Relaxed structures: Fm-3m SrSe(100) on F-43m YNiSb(110)

3 cells of SrSe(100) on 2 of YNiSb(110), with [011] along [1-10]; the film is strained by +1.0% and −4.8% in the plane and +0.8% along its normal. The learned potential PET-MAD placed the film on the substrate, for up to three pairs of terminations. DFT then relaxed up to 6 Å on each side of the interface, with the rest of the substrate held and the rest of the film rigid, and the same atoms of each slab alone.

The interface (20 Ni, 20 Sb, 18 Se, 18 Sr and 20 Y atoms), relaxed in r2SCAN+rVV10:
96
Lattice="4.4633 0 0 0 12.624 0 0 0 53.76" pbc="T T F"
Sb 2.232 0.065 7.374
Y 2.229 3.201 7.434
Sb 2.232 6.377 7.374
Y 2.229 9.513 7.434
Ni 4.46 1.512 7.625
Ni 4.46 7.824 7.625
Sb 4.461 3.168 9.66
Ni 2.231 4.711 9.677
Y 0.001 6.306 9.683
Sb 4.461 9.48 9.66
Ni 2.231 11.023 9.677
Y 0.001 12.618 9.683
Sb 2.232 0 11.909
Ni 0 1.578 11.909
Y 2.232 3.156 11.909
Sb 2.232 6.312 11.909
Ni 0 7.89 11.909
Y 2.232 9.468 11.909
Y 0 0 14.141
Sb 0 3.156 14.141
Ni 2.232 4.734 14.141
Y 0 6.312 14.141
Sb 0 9.468 14.141
Ni 2.232 11.046 14.141
Sb 2.232 0 16.373
Ni 0 1.578 16.373
Y 2.232 3.156 16.373
Sb 2.232 6.312 16.373
Ni 0 7.89 16.373
Y 2.232 9.468 16.373
Y 0 0 18.604
Sb 0 3.156 18.604
Ni 2.232 4.734 18.604
Y 0 6.312 18.604
Sb 0 9.468 18.604
Ni 2.232 11.046 18.604
Sb 2.232 0 20.836
Ni 0 1.578 20.836
Y 2.232 3.156 20.836
Sb 2.232 6.312 20.836
Ni 0 7.89 20.836
Y 2.232 9.468 20.836
Sb 0.001 3.147 23.029
Ni 2.232 4.748 23.027
Y 0.001 6.305 23.069
Sb 0.001 9.467 23.065
Ni 2.233 11.056 23.061
Y 0.001 12.611 23.106
Y 2.233 3.145 25.211
Ni 0.002 1.507 25.337
Sb 2.233 6.38 25.299
Ni 0.002 7.877 25.263
Y 2.233 9.492 25.309
Sb 2.234 0.034 25.407
Ni 2.233 4.718 27.233
Sb 0.002 3.296 27.367
Ni 2.236 11.045 27.437
Sb 0.002 9.502 27.527
Y 0.003 6.337 27.597
Y 0.006 0.104 27.757
Sr 2.244 3.717 30.295
Se 0.014 1.495 30.542
Se 0.013 5.989 30.464
Sr 2.245 8.205 30.502
Se 0.014 10.193 30.975
Sr 2.245 12.123 30.963
Se 2.247 3.782 33.607
Sr 0.015 5.895 33.698
Sr 0.015 1.698 33.792
Se 2.247 7.97 33.765
Sr 0.015 10.066 33.932
Se 2.247 12.227 33.94
Se 0.015 1.682 36.951
Sr 2.247 3.786 36.951
Se 0.015 5.89 36.951
Sr 2.247 7.994 36.951
Se 0.015 10.098 36.951
Sr 2.247 12.202 36.951
Sr 0.015 1.682 40.1
Se 2.247 3.786 40.1
Sr 0.015 5.89 40.1
Se 2.247 7.994 40.1
Sr 0.015 10.098 40.1
Se 2.247 12.202 40.1
Se 0.017 1.686 43.223
Sr 2.25 3.79 43.25
Se 0.017 5.894 43.223
Sr 2.25 7.998 43.25
Se 0.017 10.102 43.223
Sr 2.25 12.206 43.25
Sr 0.017 1.687 46.305
Sr 0.017 5.895 46.305
Sr 0.017 10.103 46.305
Se 2.248 3.791 46.389
Se 2.248 7.999 46.389
Se 2.248 12.207 46.389

The strained slab of Fm-3m SrSe(100) alone (18 Se and 18 Sr atoms), relaxed in r2SCAN+rVV10:
36
Lattice="4.4633 0 0 0 12.624 0 0 0 28.8" pbc="T T F"
Se 0.017 1.684 6.538
Se 0.017 5.89 6.539
Se 0.017 10.1 6.539
Sr 2.249 3.787 6.62
Sr 2.249 7.995 6.62
Sr 2.251 12.203 6.62
Sr 0.016 1.68 9.673
Se 2.247 3.785 9.7
Sr 0.018 5.888 9.674
Se 2.248 7.993 9.702
Sr 0.018 10.097 9.673
Se 2.247 12.201 9.701
Se 0.017 1.677 12.824
Sr 2.248 3.781 12.824
Se 0.017 5.885 12.824
Sr 2.248 7.989 12.824
Se 0.017 10.093 12.824
Sr 2.248 12.197 12.824
Sr 0.017 1.677 15.973
Se 2.248 3.781 15.973
Sr 0.017 5.885 15.973
Se 2.248 7.989 15.973
Sr 0.017 10.093 15.973
Se 2.248 12.197 15.973
Se 0.018 1.682 19.096
Sr 2.252 3.786 19.122
Se 0.018 5.89 19.096
Sr 2.252 7.994 19.122
Se 0.018 10.098 19.096
Sr 2.252 12.202 19.122
Sr 0.018 1.683 22.178
Sr 0.018 5.891 22.178
Sr 0.018 10.099 22.178
Se 2.249 3.787 22.262
Se 2.249 7.995 22.262
Se 2.249 12.203 22.262
